Relaxed surfaces of InTeZnAs (R3m)

Miller indices refer to the conventional cell with roughly a = 4.3 Å, c = 21.1 Å. A slab's termination, or an adsorbate's site, needn't be the most stable one. Unless it was free, the lattice is the bulk crystal's, which may come from another functional.

A (11-20) slab (7 As, 7 In, 7 Te and 7 Zn atoms), relaxed in r2SCAN+rVV10:
28
Lattice="7.4525 0 0 2.4842 7.0314 0 0 0 27.2481" pbc="T T F"
As 5.104 6.27 6.883
Te 7.456 2.801 6.99
Zn 5.22 4.003 7.647
In 0.338 0.103 7.7
Zn 8.6 3.644 9.22
In 6.121 6.958 9.212
Te 3.657 2.781 9.34
As 8.598 6.077 9.356
Te 7.389 2.749 11.448
As 4.928 6.15 11.441
Zn 4.912 3.721 11.488
In 9.871 6.921 11.506
Te 3.668 2.785 13.624
Zn 8.615 3.659 13.624
As 8.605 6.085 13.624
In 6.136 6.966 13.624
In 9.871 6.921 15.742
Te 7.389 2.749 15.8
Zn 4.912 3.721 15.76
As 4.928 6.15 15.807
Te 3.657 2.781 17.909
As 8.598 6.077 17.892
Zn 8.6 3.644 18.029
In 6.121 6.958 18.036
In 0.338 0.103 19.549
Zn 5.22 4.003 19.601
Te 7.456 2.801 20.258
As 5.104 6.27 20.365

A (01-18) slab (7 As, 7 In, 7 Te and 7 Zn atoms), relaxed in r2SCAN+rVV10 with the first 12 atoms held:
28
Lattice="4.3027 0 0 0 12.1729 0 0 0 27.4689" pbc="T T F"
As 2.151 4.574 11.515
In 0 6.066 11.475
Te 2.151 10.755 11.649
Zn 0 0.132 11.689
In 2.151 3.025 13.627
As 0 1.532 13.668
Te 0 7.713 13.802
Zn 2.151 9.263 13.842
As 2.151 10.663 15.82
In 0 12.156 15.78
Te 2.151 4.671 15.954
Zn 0 6.221 15.994
As 2.151 10.505 7.011
Te 2.151 4.518 7.107
Zn 0 5.786 7.803
In 0 11.742 7.76
In 2.151 9.1 9.271
Zn 2.151 3.305 9.432
As 0 7.612 9.354
Te 0 1.705 9.543
As 0 7.628 17.969
In 2.151 9.112 17.957
Te 0 1.694 18.066
Zn 2.151 3.295 18.298
In 0 5.682 19.717
Zn 0 11.856 19.666
As 2.151 4.424 20.441
Te 2.151 10.621 20.393

A (01-15) slab (6 As, 6 In, 6 Te and 6 Zn atoms), relaxed in r2SCAN+rVV10 with the first 10 atoms held:
24
Lattice="4.3027 0 0 2.1514 9.3814 0 0 0 29.9089" pbc="T T F"
As 2.151 7.422 11.567
Zn 4.303 3.139 12.756
Te 2.151 1.621 13.072
In 2.151 6.399 13.978
As 4.303 4.956 14.36
Zn 2.151 0.672 15.549
Te 2.151 8.536 15.865
In 4.303 3.932 16.771
As 2.151 2.489 17.153
Zn 2.151 7.587 18.341
Te 2.151 6.311 7.265
Zn 4.303 7.676 7.665
As 2.151 0.456 8.72
In 4.303 1.9 8.702
Zn 2.151 5.72 9.839
Te 4.303 4.182 10.291
In 4.303 8.872 11.251
Te 4.303 6.049 18.655
In 2.151 1.583 19.669
As 4.303 0.077 19.864
Zn 4.303 5.076 21.259
Te 2.151 3.546 21.618
In 2.151 7.898 21.967
As 4.303 6.844 22.949

A (01-12) slab (8 As, 8 In, 8 Te and 8 Zn atoms), relaxed in r2SCAN+rVV10 with the first 12 atoms held:
32
Lattice="7.4574 0 0 0 8.6054 0 0 0 28.3937" pbc="T T F"
As 4.983 0 11.578
Te 1.409 2.151 11.633
As 4.983 4.303 11.578
Te 1.409 6.454 11.633
In 4.937 0 14.197
In 4.937 4.303 14.197
Zn 1.456 2.151 14.284
Zn 1.456 6.454 14.284
Te 0.168 0 15.146
As 3.742 2.151 15.092
Te 0.168 4.303 15.146
As 3.742 6.454 15.092
In 7.038 0 7.941
Zn 3.99 2.252 7.988
As 6.377 2.471 8.01
As 6.377 6.134 8.01
Zn 3.99 6.353 7.988
Te 2.57 0 8.074
Te 2.405 4.303 8.073
In 6.183 2.167 10.632
In 6.183 6.438 10.632
Zn 2.699 4.303 10.688
Zn 2.696 0 10.755
In 3.629 1.946 17.678
In 3.629 6.659 17.678
Zn 0.479 0 17.798
Zn 0.107 4.303 17.83
As 2.546 4.303 18.408
Te 6.332 2.146 18.782
Te 6.332 6.459 18.782
As 2.529 0 19.024
In 4.705 4.303 19.999
